Relaxed structures from a DFT study of the coincidence interface of B20 CoSi(001) with O-terminated α-quartz SiO2(0001)

They can include metastable forms and reference structures, such as a clean host or a free molecule. Learned potentials proposed many of the starting structures, and made any amorphous part.

A slab (Co68O84Si103), relaxed in r2SCAN with the first 21 atoms held:
255
Lattice="8.7644 0 0 -4.3822 17.5288 0 0 0 31.2705" pbc="T T F"
Si 1.695 1.97 24.104
Si 6.077 4.474 24.104
Si 1.695 6.979 24.104
Si 6.077 9.483 24.104
Si 1.695 11.987 24.104
Si -2.687 14.491 24.104
Si 1.695 16.995 24.104
O 1.939 0.484 24.743
O 6.322 2.988 24.743
O 1.939 5.492 24.743
O 6.322 7.996 24.743
O 1.939 10.5 24.743
O -2.443 13.004 24.743
O 1.939 15.508 24.743
O 5.561 0.484 25.271
O 1.179 2.988 25.271
O 5.561 5.492 25.271
O 1.179 7.996 25.271
O 5.561 10.5 25.271
O 1.179 13.004 25.271
O -3.204 15.508 25.271
Co 3.914 1.195 6.021
Co 8.298 1.192 6.024
Si 0.343 3.384 5.964
Si 4.724 3.386 5.963
Co -0.46 5.6 6.022
Co 3.918 5.603 6.013
Si 0.347 7.79 5.993
Si 4.726 7.792 5.989
Si 0.342 12.156 6.019
Si 4.724 12.154 6.021
Si -4.042 16.518 5.996
Si 0.338 16.522 5.997
Co -0.467 9.982 6.06
Co 3.912 9.983 6.059
Co -0.473 14.342 6.056
Co 3.911 14.341 6.058
Si 1.729 1.261 6.593
Si 6.109 1.258 6.588
Si 1.734 5.664 6.588
Si 6.116 5.665 6.581
Si 1.726 10.041 6.621
Si 6.11 10.042 6.619
Si -2.658 14.406 6.624
Si 1.721 14.403 6.617
Co 2.573 3.423 6.798
Co 6.956 3.421 6.794
Co -1.805 7.819 6.824
Co 2.571 7.818 6.835
Co -1.816 16.557 6.835
Co 2.569 16.554 6.83
Co -1.812 12.186 6.861
Co 2.569 12.18 6.866
Si -0.442 2.103 8.099
Si 3.932 2.1 8.1
Co 0.445 4.334 8.08
Co 4.823 4.338 8.075
Si -0.431 6.502 8.112
Si 3.941 6.498 8.102
Co 0.454 8.722 8.128
Co 4.819 8.724 8.12
Co 0.446 13.089 8.147
Co 4.822 13.097 8.142
Si -0.452 15.244 8.136
Si 3.937 15.246 8.143
Co -3.94 17.473 8.108
Co 0.435 17.473 8.112
Si -0.437 10.877 8.155
Si 3.936 10.868 8.163
Si 2.573 4.316 8.895
Si 6.96 4.318 8.89
Si -1.812 8.703 8.937
Si -1.815 17.445 8.947
Si 2.563 17.451 8.923
Co 1.686 2.156 8.968
Co 6.071 2.162 8.954
Co 1.69 6.564 8.993
Co 6.072 6.564 8.954
Si 2.578 8.692 8.962
Co -2.691 10.926 9.023
Co 1.683 10.923 9.035
Si -1.816 13.066 8.975
Si 2.564 13.064 8.968
Co -2.696 15.309 9.025
Co 1.673 15.301 8.992
Co 3.869 1.247 10.241
Co 8.259 1.247 10.244
Co -0.491 5.632 10.235
Co 3.873 5.646 10.223
Si 0.38 3.481 10.302
Si 4.769 3.479 10.284
Si 4.756 7.864 10.349
Co -0.487 9.985 10.267
Co 3.865 9.998 10.32
Co -0.503 14.374 10.26
Co 3.875 14.381 10.29
Si -4.007 16.632 10.347
Si 0.415 7.878 10.411
Si 4.767 12.233 10.36
Si 0.35 16.594 10.379
Si 0.372 12.202 10.46
Si 1.743 1.305 11.144
Si 6.127 1.302 11.099
Co 2.645 3.431 11.079
Co 7.019 3.457 11.12
Si 1.765 5.692 11.135
Si 6.14 5.692 11.055
Si 1.713 14.446 11.129
Co 2.615 16.606 11.132
Co -1.73 7.846 11.162
Co 2.624 7.807 11.237
Si 1.728 10.023 11.198
Si 6.184 10.11 11.204
Co -1.756 12.231 11.211
Co 2.635 12.209 11.197
Si -2.578 14.484 11.222
Co -1.774 16.597 11.189
Co 4.793 4.403 12.341
Co 0.359 0.005 12.442
Co 4.8 0.036 12.405
Co 0.422 4.398 12.37
Co 4.794 8.773 12.426
Co 4.804 13.126 12.423
Co 0.442 13.222 12.524
Co 0.485 8.716 12.648
Si 3.934 15.25 12.555
Si -0.43 2.157 12.676
Si 3.959 2.168 12.689
Si -0.401 6.539 12.656
Si 3.923 6.552 12.722
Si 3.916 10.834 12.719
Si 2.617 0.064 13.249
Co 1.748 2.227 13.246
Co 6.162 2.241 13.217
Si 2.633 4.331 13.152
Co 6.114 6.639 13.181
Co 1.654 10.978 13.172
Co 1.708 15.373 13.187
Si 6.888 0.048 13.326
Si 6.885 4.508 13.263
Si -1.837 8.744 13.259
Si 2.652 13.058 13.331
Si -1.793 13.17 13.307
Co 1.783 6.512 13.41
Co -2.597 11.035 13.405
Co -2.743 15.5 13.439
Si 2.557 8.734 13.831
Si -0.387 10.501 14.002
Co -0.54 14.921 13.965
Co -0.685 3.391 14.598
Co 3.537 16.067 14.602
Co 1.414 13.984 14.899
Si 1.647 5.325 15.236
Si 5.991 6.806 15.23
Si 5.684 11.766 15.346
Si -2.9 16.516 15.343
Si 6.174 2.428 15.36
O 3.023 8.999 15.425
O -0.185 10.331 15.627
O -0.02 14.973 15.722
O 4.342 12.488 15.832
O 0.191 4.727 15.869
O 2.885 14.666 15.91
O -4.263 17.253 15.939
O 4.74 2.864 15.964
O 4.692 7.135 16.081
O 2.769 4.645 16.182
O -1.575 6.668 16.272
O 6.884 1.406 16.401
O -1.781 16.788 16.469
O -2.019 11.955 16.553
Si 3.815 8.358 16.707
Si 3.727 13.624 16.856
Si 3.77 3.642 17.006
Si -0.58 5.662 17.036
Si -0.763 10.998 16.996
Si -0.557 15.825 17.008
Si 8.147 0.684 17.096
O 4.849 9.41 17.391
O 4.959 14.438 17.515
O 0.46 1.761 17.573
O 0.568 6.579 17.635
O 0.388 11.894 17.643
O 0.614 16.744 17.597
O 2.933 2.546 17.814
O 2.874 7.679 17.801
O 4.73 4.568 17.887
O -1.367 9.853 17.947
O 2.817 12.798 17.895
O 7.374 4.709 18.003
O -1.227 14.832 18.074
O 3.16 17.269 18.222
Si 5.964 9.455 18.626
Si 1.642 2.059 18.676
Si 1.704 7.042 18.719
Si 1.609 12.065 18.715
Si -2.686 14.502 18.724
Si 1.696 16.863 18.819
Si 6.016 4.421 18.874
O 6.128 7.989 19.261
O 1.998 10.607 19.276
O 1.956 0.688 19.435
O 6.179 2.909 19.354
O -2.576 13.064 19.398
O 1.892 15.409 19.431
O 2.136 5.703 19.483
O 1.175 3.257 19.627
O 1.145 8.167 19.695
O 5.531 10.564 19.697
O -3.117 15.689 19.703
O 5.565 0.437 19.857
O 1.13 12.99 19.923
O 5.799 5.497 20.016
Si 1.517 4.584 20.517
Si 1.512 9.563 20.456
Si -2.963 11.951 20.521
Si -2.875 17.073 20.522
Si 5.814 1.878 20.571
Si 5.887 7.021 20.567
Si 1.43 14.416 20.633
O 0.116 5.091 21.119
O 0.151 10.053 21.143
O 4.449 2.388 21.233
O 4.492 7.441 21.226
O 4.428 12.402 21.214
O -4.272 17.488 21.19
O 0.06 14.954 21.253
O 2.731 9.359 21.472
O -1.722 11.822 21.52
O 7.072 1.829 21.555
O 2.669 4.289 21.577
O -1.616 7.056 21.553
O 2.666 14.325 21.64
O -1.67 16.908 21.557
Si 8.187 0.921 22.325
Si 3.794 3.397 22.343
Si -0.591 6.014 22.289
Si 3.796 8.453 22.31
Si -0.583 10.952 22.3
Si 3.803 13.405 22.348
Si -0.593 15.978 22.343
O 0.579 1.884 22.89
O 4.941 4.359 22.908
O 0.582 6.908 22.906
O 4.95 9.403 22.896
O 0.557 11.915 22.907
O 4.98 14.362 22.877
O 0.582 16.923 22.893
O 7.39 5.067 23.317
O 7.45 0.01 23.411
O 3.074 2.501 23.446
O 3.042 7.561 23.399
O -1.323 10.021 23.375
O -1.333 15.089 23.442
O 3.087 12.504 23.453

A slab (Co68O84Si103), relaxed in r2SCAN with the first 21 atoms held:
255
Lattice="8.7644 0 0 -4.3822 17.5288 0 0 0 31.2705" pbc="T T F"
Si 1.695 1.97 24.104
Si 6.077 4.474 24.104
Si 1.695 6.979 24.104
Si 6.077 9.483 24.104
Si 1.695 11.987 24.104
Si -2.687 14.491 24.104
Si 1.695 16.995 24.104
O 1.939 0.484 24.743
O 6.322 2.988 24.743
O 1.939 5.492 24.743
O 6.322 7.996 24.743
O 1.939 10.5 24.743
O -2.443 13.004 24.743
O 1.939 15.508 24.743
O 5.561 0.484 25.271
O 1.179 2.988 25.271
O 5.561 5.492 25.271
O 1.179 7.996 25.271
O 5.561 10.5 25.271
O 1.179 13.004 25.271
O -3.204 15.508 25.271
Si 0.482 2.567 6.01
Si 4.863 2.575 6.002
Si 0.491 6.982 6.043
Si 4.87 6.99 6.048
Co 4.056 0.37 6.067
Co 8.44 0.37 6.076
Co -0.318 4.79 6.072
Co 4.06 4.799 6.063
Co -0.32 9.181 6.121
Co 4.065 9.186 6.133
Si 0.488 11.355 6.102
Si 4.879 11.357 6.117
Co -0.331 13.528 6.146
Co 4.054 13.527 6.149
Si -3.899 15.695 6.074
Si 0.483 15.695 6.069
Si 6.252 0.441 6.641
Si 1.876 4.859 6.64
Si 6.258 4.857 6.627
Si 1.869 0.442 6.652
Si 1.876 9.238 6.681
Si 6.26 9.245 6.695
Si -2.517 13.596 6.721
Si 1.867 13.591 6.702
Co 2.708 2.616 6.834
Co 7.097 2.613 6.832
Co -1.663 7.011 6.875
Co 2.716 7.012 6.886
Co -1.672 15.746 6.906
Co 2.714 15.732 6.908
Co -1.664 11.388 6.971
Co 2.721 11.374 6.952
Si -0.302 1.285 8.143
Si 4.071 1.295 8.118
Co 0.577 3.52 8.125
Co 4.958 3.53 8.117
Si -0.292 5.688 8.162
Si 4.082 5.689 8.157
Co 0.603 7.904 8.176
Co 4.97 7.915 8.183
Si -0.286 10.065 8.218
Si 4.097 10.07 8.245
Co 0.606 12.283 8.236
Si -0.31 14.426 8.232
Co -3.804 16.655 8.178
Co 0.587 16.655 8.173
Co 4.969 12.293 8.254
Si 4.081 14.429 8.25
Si 2.709 3.502 8.941
Si 7.093 3.516 8.931
Co 1.82 1.36 9.018
Co 6.212 1.366 8.966
Co 1.831 5.744 9.038
Co 6.215 5.749 9.015
Si -1.659 7.881 8.986
Si 2.729 7.878 9.017
Si -1.691 16.608 9.016
Si 2.72 16.621 8.999
Co 1.849 10.095 9.081
Co 6.222 10.121 9.106
Si 2.719 12.249 9.067
Si -1.682 12.285 9.108
Co -2.549 14.485 9.054
Co 1.833 14.491 9.097
Co 3.98 0.475 10.216
Co 8.431 0.422 10.293
Si 4.882 2.683 10.331
Co -0.363 4.814 10.293
Co 4.002 4.824 10.28
Co -0.34 9.159 10.307
Si 0.506 2.678 10.352
Si 4.905 7.044 10.407
Co 4.041 9.189 10.38
Co -0.287 13.538 10.364
Co 3.966 13.564 10.416
Si 0.478 15.789 10.409
Si 0.557 7.052 10.45
Si 0.553 11.357 10.469
Si 5.002 11.504 10.521
Si -3.833 15.735 10.459
Si 6.298 0.529 11.043
Si 6.269 4.88 11.138
Si 1.893 0.465 11.189
Co 2.736 2.612 11.173
Co 7.127 2.657 11.176
Si 1.883 4.87 11.18
Co -1.59 7.014 11.218
Si 1.903 9.224 11.247
Si 6.325 9.255 11.232
Co 2.779 6.997 11.262
Co -1.553 11.354 11.276
Co 2.833 11.388 11.281
Si 1.864 13.603 11.339
Co 2.736 15.728 11.265
Co -1.633 15.778 11.251
Si -1.665 13.426 12.129
Co 0.524 16.995 12.285
Co 4.91 3.598 12.427
Co 0.513 3.563 12.462
Co 4.925 7.93 12.502
Co 0.555 12.185 12.537
Co -3.848 16.713 12.531
Si -0.325 1.301 12.556
Co 0.628 7.933 12.624
Co 0.226 14.674 12.64
Si 4.011 1.463 12.747
Si -0.285 5.731 12.742
Co 5.059 12.359 12.67
Si 4.126 14.463 12.74
Si 4.065 5.723 12.753
Si 4.112 10.042 12.764
Co 6.198 1.44 13.268
Si 2.692 3.561 13.278
Co 6.246 5.835 13.284
Si -1.638 7.99 13.274
Co -2.453 10.146 13.274
Co 1.918 10.162 13.26
Si -1.542 16.745 13.31
Si 2.661 16.794 13.278
Co 1.826 1.418 13.424
Si 7.03 3.685 13.387
Co 1.91 5.768 13.381
Si 2.802 12.237 13.384
Si 2.7 7.956 13.726
Co -2.579 14.68 13.702
Si -0.226 9.952 13.794
Co 2.161 14.312 13.944
Co -0.503 2.272 14.511
Si -0.606 14.745 14.624
Co 0.867 16.731 14.575
Co 3.864 15.701 14.724
Si -2.946 12.708 14.855
Si 1.56 0.324 15.269
Si 6.058 6.392 15.287
O 2.992 8.463 15.301
Si 5.724 1.26 15.391
Si 1.868 5.106 15.385
O -0.117 10.006 15.454
O -1.715 11.995 15.677
O 2.821 14.502 15.748
O 4.587 12.558 15.922
O 3.039 4.187 15.995
O -0.009 15.513 15.984
O -4.208 17.192 15.989
O 7.232 1.642 16.095
O 4.812 6.884 16.146
O 4.685 2.184 16.185
O -1.441 6.573 16.243
O 0.629 4.949 16.393
O -1.733 17.446 16.401
Si -0.886 10.905 16.585
Si 3.732 7.982 16.676
Si 3.594 13.501 16.807
Si 8.155 0.681 17.066
Si 3.883 3.288 17.053
Si -0.871 16.306 17.175
Si -0.49 5.765 17.259
O -1.839 9.932 17.432
O 4.457 9.153 17.504
O 0.141 11.686 17.541
O 2.69 7.165 17.581
O 2.58 12.554 17.599
O 0.486 1.662 17.678
O 4.903 4.309 17.726
O 4.495 14.424 17.773
O -1.757 15.177 17.859
O 0.229 17.045 18.044
O 2.841 17.389 18.027
O 2.932 2.512 18.063
O 7.454 4.664 18.058
O 0.19 6.876 18.162
Si 5.761 9.46 18.469
Si 1.397 11.965 18.55
Si 1.632 1.942 18.831
Si 1.667 6.918 18.827
Si -2.981 14.557 18.757
Si 6.07 4.392 18.857
Si 1.571 16.954 18.957
O 6.18 8.096 19.225
O 1.869 10.596 19.25
O -2.539 13.122 19.309
O 2.008 5.462 19.413
O 1.856 15.451 19.376
O 1.959 0.506 19.456
O 6.243 2.931 19.481
O 5.466 10.638 19.516
O 1.008 13.037 19.68
O 5.686 5.586 19.838
O 1.103 3.035 19.863
O 1.627 8.087 19.883
O -3.326 15.611 19.903
O 5.736 0.455 20.14
Si -2.915 11.955 20.407
Si 5.869 7.077 20.479
Si 1.614 9.581 20.511
Si 1.399 14.374 20.522
Si 1.439 4.464 20.584
Si -2.957 17.015 20.628
Si 5.839 1.962 20.724
O 0.055 5.046 21.144
O 4.478 7.526 21.146
O 0.044 0.068 21.198
O 0.2 9.91 21.19
O 4.531 12.407 21.2
O 0.066 14.945 21.211
O 4.407 2.436 21.252
O -1.64 11.724 21.348
O -1.654 7.011 21.494
O 2.831 9.585 21.55
O 2.659 14.198 21.489
O -1.733 16.844 21.635
O 2.612 4.314 21.654
O 7.041 1.995 21.772
Si -0.622 6.017 22.288
Si 3.803 8.501 22.289
Si -0.556 10.899 22.261
Si 3.819 13.382 22.305
Si -0.585 15.93 22.348
Si 8.162 0.993 22.389
Si 3.765 3.433 22.384
O 0.599 1.922 22.895
O 4.933 4.389 22.912
O 0.553 6.901 22.915
O 4.984 9.389 22.896
O 0.567 11.885 22.878
O 4.95 14.377 22.883
O 0.58 16.891 22.892
O 7.38 5.083 23.336
O 3.005 7.58 23.327
O 7.457 0.017 23.435
O -1.334 10.044 23.369
O 3.077 12.506 23.417
O -1.304 15.016 23.439
O 3.091 2.506 23.487

A slab (Co69O84Si104), relaxed in r2SCAN with the first 21 atoms held:
257
Lattice="8.7644 0 0 -4.3822 17.5288 0 0 0 31.2705" pbc="T T F"
Si 1.695 1.97 24.104
Si 6.077 4.474 24.104
Si 1.695 6.979 24.104
Si 6.077 9.483 24.104
Si 1.695 11.987 24.104
Si -2.687 14.491 24.104
Si 1.695 16.995 24.104
O 1.939 0.484 24.743
O 6.322 2.988 24.743
O 1.939 5.492 24.743
O 6.322 7.996 24.743
O 1.939 10.5 24.743
O -2.443 13.004 24.743
O 1.939 15.508 24.743
O 5.561 0.484 25.271
O 1.179 2.988 25.271
O 5.561 5.492 25.271
O 1.179 7.996 25.271
O 5.561 10.5 25.271
O 1.179 13.004 25.271
O -3.204 15.508 25.271
Co 3.799 0.581 5.84
Co 8.181 0.581 5.839
Si 0.222 2.771 5.775
Si 4.605 2.769 5.776
Co -0.584 4.984 5.82
Co 3.798 4.984 5.816
Si 0.222 7.176 5.787
Si 4.605 7.178 5.782
Si 0.227 11.56 5.839
Si 4.606 11.562 5.839
Si 0.225 15.912 5.825
Si 4.61 15.913 5.822
Co -0.584 9.383 5.859
Co 3.796 9.384 5.855
Co -0.585 13.74 5.889
Co 3.797 13.743 5.887
Si 1.612 0.645 6.409
Si 5.992 0.645 6.41
Si 1.611 5.046 6.387
Si 5.993 5.048 6.386
Si 1.61 9.442 6.426
Si 5.992 9.443 6.423
Si -2.774 13.804 6.452
Si 1.609 13.804 6.456
Co 2.452 2.807 6.606
Co 6.834 2.809 6.608
Co 2.451 7.208 6.616
Co 6.834 7.207 6.619
Co -1.928 11.589 6.68
Co 2.452 11.589 6.685
Co -1.926 15.945 6.664
Co 2.456 15.946 6.659
Si 3.814 1.491 7.918
Si 8.202 1.496 7.912
Co 0.315 3.724 7.891
Co 4.701 3.724 7.888
Si -0.567 5.878 7.908
Si 3.818 5.882 7.9
Co 0.312 8.11 7.914
Co 4.696 8.112 7.909
Co -4.058 16.867 7.933
Co 0.314 16.864 7.939
Si -0.565 10.267 7.96
Si 3.818 10.27 7.956
Co 0.323 12.495 7.975
Co 4.697 12.495 7.972
Si -0.561 14.639 7.984
Si 3.82 14.639 7.981
Si 2.449 3.703 8.701
Si 6.831 3.703 8.711
Si -1.936 8.091 8.729
Si 2.447 8.083 8.726
Si 2.45 16.848 8.741
Co 1.568 1.551 8.778
Co 5.951 1.557 8.773
Co 1.564 5.933 8.772
Co 5.953 5.94 8.764
Co 1.564 10.328 8.831
Co 5.94 10.325 8.821
Si -1.93 12.477 8.788
Si 2.455 12.466 8.812
Co 1.573 14.691 8.848
Si -1.929 16.842 8.764
Co -2.804 14.7 8.856
Co 3.759 5.021 10.028
Co 3.759 0.64 10.077
Co 8.15 0.651 10.061
Si 0.253 2.881 10.124
Si 4.647 2.876 10.113
Co -0.629 5.009 10.059
Si 0.246 7.233 10.121
Si 4.632 7.239 10.117
Co -0.626 9.386 10.093
Co 3.751 9.393 10.084
Si 0.275 11.639 10.205
Si 4.627 11.637 10.218
Co -0.621 13.793 10.153
Co 3.769 13.787 10.156
Si 0.245 16.007 10.173
Si 4.651 16.027 10.152
Si 1.641 0.725 10.934
Si 6.006 0.702 10.907
Co 2.512 2.852 10.911
Si 1.627 5.067 10.927
Si 6.008 5.085 10.913
Co 2.501 7.17 10.947
Si 1.631 9.429 10.94
Si 6 9.444 10.946
Co 6.881 2.853 10.977
Co 6.876 7.203 10.97
Co -1.881 11.597 10.969
Si -2.752 13.856 11.046
Si 1.654 13.862 11.044
Co 2.514 16.008 10.96
Co 2.509 11.596 11.091
Co -1.877 15.957 11.072
Co 0.278 3.783 12.243
Co 4.674 3.793 12.199
Co 0.289 8.093 12.216
Co 4.629 8.119 12.209
Co 0.298 16.931 12.241
Co -4.087 16.959 12.217
Co 0.329 12.54 12.306
Si 8.218 1.53 12.407
Co 4.717 12.552 12.376
Si 3.89 14.765 12.447
Si 3.836 1.575 12.476
Si -0.559 5.931 12.492
Si 3.817 5.91 12.486
Si -0.565 10.225 12.477
Si 3.812 10.255 12.518
Si -0.545 14.755 12.692
Co 1.628 1.659 13.046
Si 2.48 3.76 13.015
Co 5.992 10.274 13.047
Si -1.861 12.362 13.039
Co 6.01 1.637 13.055
Co 5.974 6.051 13.109
Si 2.441 8.095 13.067
Si -1.945 8.174 13.072
Co 1.615 10.256 13.11
Co 1.719 14.876 13.145
Si 2.449 16.997 13.065
Si -1.903 17.073 13.084
Si 6.769 3.918 13.169
Co 1.664 5.957 13.169
Si 2.282 12.356 13.418
Co -2.809 14.988 13.419
Co 8.074 2.633 14.325
Co 3.673 13.689 14.415
Co -0.998 13.615 14.639
Co -2.895 12.498 14.916
Si 5.928 1.978 15.121
Si 1.641 5.124 15.148
Si 5.806 6.69 15.136
Co 1.438 13.911 15.093
Si 1.529 9.932 15.183
Si -3.04 16.17 15.251
O 4.568 7.465 15.815
O 4.285 12.413 15.807
O -0.01 14.702 15.841
O -4.257 17.115 15.776
O 7.301 1.666 15.999
O 4.742 2.538 16.021
O 2.827 4.409 15.996
O 0.247 4.855 15.953
O 0.182 10.117 16.019
O 2.917 14.461 16.025
O 2.671 9.277 16.096
O -1.491 12.243 16.093
O 7.008 6.642 16.21
O -1.827 16.527 16.269
Si 8.283 0.638 16.872
Si 3.762 8.379 16.912
Si 3.815 3.517 16.954
Si -0.608 5.805 17.002
Si -0.655 11.17 16.973
Si 3.805 13.448 17
Si -0.587 15.717 16.972
O 0.619 1.622 17.481
O 0.534 16.76 17.47
O 4.835 4.54 17.646
O 0.43 6.855 17.62
O 4.776 9.37 17.636
O 5.024 14.349 17.558
O 0.486 12.027 17.719
O 2.997 2.565 17.935
O 2.976 7.384 17.886
O -1.547 10.232 17.919
O 3.022 17.393 17.943
O 7.434 4.827 18.03
O 2.996 12.648 18.111
O -1.216 14.879 18.183
Si 1.684 1.954 18.684
Si 1.641 6.975 18.723
Si 5.976 9.565 18.727
Si 1.641 16.925 18.674
Si 6.025 4.501 18.779
Si 1.661 12.053 18.839
Si -2.656 14.464 18.799
O 6.16 3.013 19.339
O 1.894 5.52 19.341
O 6.346 8.116 19.327
O 1.941 10.56 19.349
O 1.882 15.491 19.343
O 2.012 0.559 19.397
O -2.506 13.011 19.43
O 5.56 0.517 19.717
O 1.111 3.06 19.692
O 5.666 5.625 19.842
O 1.243 8.09 19.787
O -3.166 15.609 19.79
O 5.485 10.562 19.874
O 1.219 13.039 20.007
Si 5.815 1.922 20.509
Si 1.441 4.447 20.496
Si 5.91 7.078 20.528
Si 1.485 9.518 20.531
Si -2.885 17.029 20.541
Si -2.97 11.978 20.606
Si 1.464 14.525 20.603
O 4.453 2.374 21.214
O 0.082 4.966 21.174
O 4.512 7.543 21.163
O 0.091 10.008 21.158
O 4.415 12.512 21.217
O 0.075 15.031 21.208
O -4.283 17.516 21.151
O 7.069 1.83 21.497
O 2.684 4.276 21.489
O -1.634 6.949 21.552
O 2.687 9.397 21.575
O -1.739 11.853 21.618
O 2.695 14.487 21.624
O -1.711 16.902 21.612
Si 8.174 0.935 22.298
Si 3.795 3.401 22.309
Si -0.582 5.956 22.306
Si 3.797 8.465 22.32
Si -0.592 10.939 22.328
Si 3.775 13.506 22.348
Si -0.599 15.982 22.355
O 0.566 1.881 22.893
O 4.95 4.355 22.886
O 0.591 6.878 22.889
O 4.947 9.416 22.909
O 0.567 11.888 22.905
O 4.97 14.425 22.893
O 0.564 16.933 22.911
O 7.431 0.02 23.379
O 3.054 2.524 23.417
O 7.415 5.048 23.373
O 3.058 7.525 23.383
O -1.309 9.998 23.404
O 3.044 12.581 23.423
O -1.314 15.046 23.432
